Relaxed structures from a DFT study of a Si dangling bond (backed by one Ge, one O and one Si) near the interface of HfO2/SiO2 on Si0.5Ge0.5(001) strained to Si

They can include metastable forms and reference structures, such as a clean host or a free molecule. Learned potentials proposed many of the starting structures, and made any amorphous part.

A reaction's end (Ge40H5Hf33O130Si82, net moment 1 μB), relaxed in HSE06:
290
Lattice="10.8885 0 0 0 10.8885 0 1.0953 -0.3708 38.3968" pbc="T T T"
O 2.84 2.738 0.024
O 8.305 8.121 0.07
Si 9.456 9.262 0.147
Si 4.025 3.848 0.171
Si 1.962 7.053 0.244
Si 4.023 9.437 0.233
Si 1.592 1.727 0.278
Si 7.206 6.964 0.35
Si 7.472 1.8 0.44
Si 9.099 3.606 0.45
Si 0.193 8.098 1.442
Si 2.825 0.088 1.503
Ge 5.589 8.219 1.529
Si 8.467 0.034 1.571
Si 5.633 2.741 1.551
Si 3.016 5.483 1.573
Ge 0.06 2.787 1.676
Si 8.296 5.406 1.684
Si 4.241 1.376 2.915
Si 9.75 6.784 2.936
Ge 1.527 9.511 2.884
Ge 7.001 9.597 2.94
Ge 1.538 4.194 2.972
Ge 4.306 6.834 3.028
Ge 9.737 1.311 3.11
Ge 6.915 4.086 3.065
Si 5.569 0.02 4.34
Si 2.9 2.742 4.298
Si 8.37 8.164 4.287
Si 8.345 2.732 4.414
Si 0.155 5.485 4.403
Si 2.912 8.222 4.35
Ge 5.62 5.479 4.497
Ge 0.244 10.831 4.452
Ge 1.558 6.844 5.748
Ge 1.598 1.411 5.799
Ge 6.962 1.355 5.753
Ge 4.171 4.084 5.796
Si 9.707 4.095 5.782
Ge 7.053 6.874 5.82
Ge 9.655 9.497 5.785
Si 4.257 9.552 5.769
Si 2.938 0.022 7.183
Si 8.338 0.026 7.163
Ge 5.597 2.729 7.18
Si 11.04 2.733 7.177
Si 8.384 5.448 7.186
Si 2.886 5.504 7.184
Si 5.599 8.199 7.178
Ge 11.06 8.16 7.201
Ge 4.245 1.38 8.635
Si 9.679 1.367 8.556
Ge 1.539 4.116 8.556
Ge 6.984 4.112 8.584
Si 4.257 6.822 8.566
Ge 9.688 6.803 8.636
Ge 7.003 9.546 8.571
Ge 1.548 9.568 8.586
Si 10.987 -0.007 9.949
Ge 5.659 0.017 10.034
Si 8.325 2.7 9.955
Si 2.925 2.824 9.984
Ge 11.072 5.437 10.046
Si 5.585 5.463 9.964
Si 2.926 8.182 9.951
Si 8.353 8.213 10.006
Ge 1.523 1.384 11.223
Si 4.286 4.143 11.419
Ge 9.614 4.065 11.391
Ge 6.958 6.824 11.352
Ge 1.574 6.872 11.405
Ge 4.265 9.507 11.412
Si 9.671 9.553 11.427
Ge 7.013 1.395 11.485
Si 2.906 0.108 12.629
Ge 11.01 2.628 12.705
Si 5.597 2.767 12.843
Si 2.97 5.54 12.786
Si 8.301 5.493 12.769
Si 11.043 8.208 12.787
Si 8.305 -0.06 12.891
Ge 5.644 8.147 12.896
Ge 1.53 4.089 13.97
Ge 1.601 9.636 14.024
Si 4.223 1.343 14.131
Si 9.675 6.84 14.136
Ge 6.953 4.16 14.236
Ge 9.693 1.282 14.258
Ge 7.004 9.515 14.469
Ge 3.87 6.658 14.752
Si 10.866 5.226 15.312
Si 2.614 2.535 15.351
Si 0.518 0.214 15.506
Si 8.646 3.008 15.458
Si 3.263 8.862 15.525
Si 5.051 10.482 15.488
Si 5.857 5.749 15.653
H 2.891 5.939 15.75
Si 8.251 7.842 15.757
O 1.532 1.432 15.882
O 9.776 4.118 15.895
O 7.03 6.808 16.032
H 0.687 5.864 16.436
O 3.082 3.294 16.71
O 8.058 2.305 16.802
H 5.301 0.076 16.876
O 11.187 10.315 16.927
O 2.503 8.786 17.003
O 5.306 5.268 17.095
O 8.937 8.047 17.243
Si 1.28 9.413 17.872
Si 2.601 3.377 18.252
O 10.056 5.908 18.342
Si 7.884 2.684 18.361
O 1.085 3.986 18.362
O 6.457 3.425 18.501
Si 5.347 4.589 18.535
Si 9.815 7.499 18.507
O 11.244 8.251 18.508
O 9.256 3.458 18.787
O 2.671 1.899 18.877
O 3.819 4.21 18.952
Si 10.527 4.48 18.964
O 1.94 10.272 19.068
O 7.636 1.364 19.226
O 5.94 5.579 19.669
Si 2.072 0.786 19.862
O 9.057 7.764 19.947
O 11.463 1.307 20.236
O 6.718 10.039 20.306
O 10.748 4.689 20.538
Si 7.592 0.504 20.577
O 9.171 0.213 20.863
O 2.952 0.623 21.198
Si 6.415 5.174 21.166
Si 10.429 1.029 21.418
O 7.859 4.521 21.427
Si 9.24 7.986 21.548
Hf 6.039 8.776 21.634
O 5.312 4.145 21.796
O 7.082 1.217 21.927
O 6.415 6.647 21.864
O 3.294 5.762 22.014
O 10.404 8.935 21.953
Hf 9.754 4.462 22.162
O 4.191 8.229 22.217
O 10.067 2.409 22.262
O 9.353 6.567 22.385
O 7.897 8.549 22.373
O 2.87 3.161 22.523
Si 3.919 4.37 22.546
O 1.599 7.702 22.493
O 11.117 0.283 22.681
Si 3.059 7.191 22.713
O 5.467 10.249 22.902
Hf 3.154 1.045 23.115
O 11.315 4.815 23.486
Hf 0.742 9.235 23.467
O 2.64 9.961 23.614
Hf 7.625 6.637 23.666
Hf 6.612 0.859 23.831
O 4.918 1.936 23.894
O 1.619 1.829 24.08
O 3.877 4.602 24.198
O 6.51 5.013 24.165
Hf 10.473 1.547 24.302
O 8.438 1.981 24.33
O 8.894 4.872 24.282
O 3.394 7.215 24.384
O 5.924 7.615 24.384
Hf 1.876 3.839 24.52
Hf 4.488 9.201 24.458
O 11.505 7.831 25
Hf 10.465 6.036 25.071
O 8.775 7.447 25.119
O 10.674 10.608 25.07
O 6.256 10.171 25.216
Hf 7.535 3.61 25.349
Hf 5.083 5.926 25.328
O 3.744 0.341 25.4
O 11.033 3.078 25.599
O 6.604 1.688 25.846
O 1.415 5.49 25.798
Hf 4.571 2.196 26.033
O 2.748 3.013 26.235
O 5.623 4.015 26.271
Hf 2.199 7.324 26.348
O 3.748 8.784 26.358
O 6.738 6.276 26.663
O 3.796 6.035 26.846
O 9.824 6 26.945
O 8.645 9.77 26.852
Hf 6.864 -0.237 27.077
Hf 8.34 7.586 27.117
Hf 10.564 10.427 27.124
O 1.49 0.776 27.188
O 8.023 3.758 27.243
O 1.321 9.125 27.207
Hf 3.056 10.479 27.242
O 9.962 1.456 27.369
Hf 0.974 2.715 27.498
O 4.728 0.909 27.676
O 6.539 8.833 27.889
Hf 6.548 4.923 28.23
O 1.984 6.908 28.403
O 10.014 7.94 28.353
O 7.294 1.146 28.506
O 10.421 3.915 28.536
Hf 8.909 2.499 28.709
O 2.275 3.793 28.655
O 4.943 3.691 28.806
Hf 3.419 5.473 28.827
O 8.062 6.179 28.879
Hf 9.993 5.859 29.081
O 5.258 6.404 29.178
O 2.809 9.724 29.206
O 10.659 10.332 29.202
Hf 0.871 8.513 29.31
Hf 5.631 1.887 29.53
O 0.958 1.871 29.687
O 7.334 3.466 29.738
Hf 5.805 8.342 29.718
O 5.443 10.494 29.98
O 3.766 1.514 30.227
O 11.102 6.938 30.443
Hf 2.392 2.975 30.533
O 9.303 1.872 30.597
O 2.934 5.11 30.709
O 7.416 8.221 30.701
Hf 10.928 0.488 30.913
Hf 3.649 10.374 30.853
O 9.577 4.651 31.084
O 4.451 8.488 31.224
O 0.935 9.36 31.216
O 5.888 2.5 31.574
Hf 7.963 3.241 31.728
O 1.982 0.849 31.928
O 1.099 3.69 31.99
Si 10.619 4.495 32.296
Si 7.751 8.409 32.267
O 3.542 3.388 32.393
O 7.11 4.922 32.417
O 9.208 7.845 32.525
Hf 11.196 7.865 32.473
O 9.915 0.098 32.606
O 2.434 7.216 32.588
O 7.503 9.951 32.649
Si 4.863 2.601 32.842
Hf 2.552 5.19 32.786
O 11.276 5.811 32.944
O 7.848 1.705 32.959
O 3.251 9.842 33.025
O 6.545 7.59 33.081
O 4.285 1.121 33.207
Si 8.446 0.247 33.253
Si 2.778 0.475 33.317
O 4.769 5.955 33.272
Hf 4.096 7.956 33.286
O 9.813 3.578 33.4
Si 6.417 5.942 33.421
O 5.456 3.313 34.183
O 11.216 8.713 34.267
O 1.951 0.778 34.631
O 2.477 5.211 34.746
O 7.222 5.846 34.835
O 8.295 0.066 34.875
Si 10.019 3.425 35.06
O 3.459 7.622 35.143
O 11.54 2.871 35.414
O 8.822 2.501 35.585
O 9.67 4.904 35.592
O 9.297 7.454 35.584
O 3.513 2.523 35.663
Si 5.136 2.786 35.708
Si 10.789 8.134 35.7
O 6.225 1.564 35.831
Si 1.985 1.939 35.769
Si 8.524 6.049 35.795
Si 2.483 6.462 35.764
Si 7.835 1.241 35.88
O 11.867 6.988 36.057
O 5.463 3.774 36.965
O 10.838 9.205 36.952
O 1.9 1.229 37.221
O 2.9 5.891 37.229
O 7.911 5.959 37.294
O 8.151 0.786 37.386
H 5.718 9.615 37.385
H 10.659 3.647 37.511
O 3.989 7.957 38.224
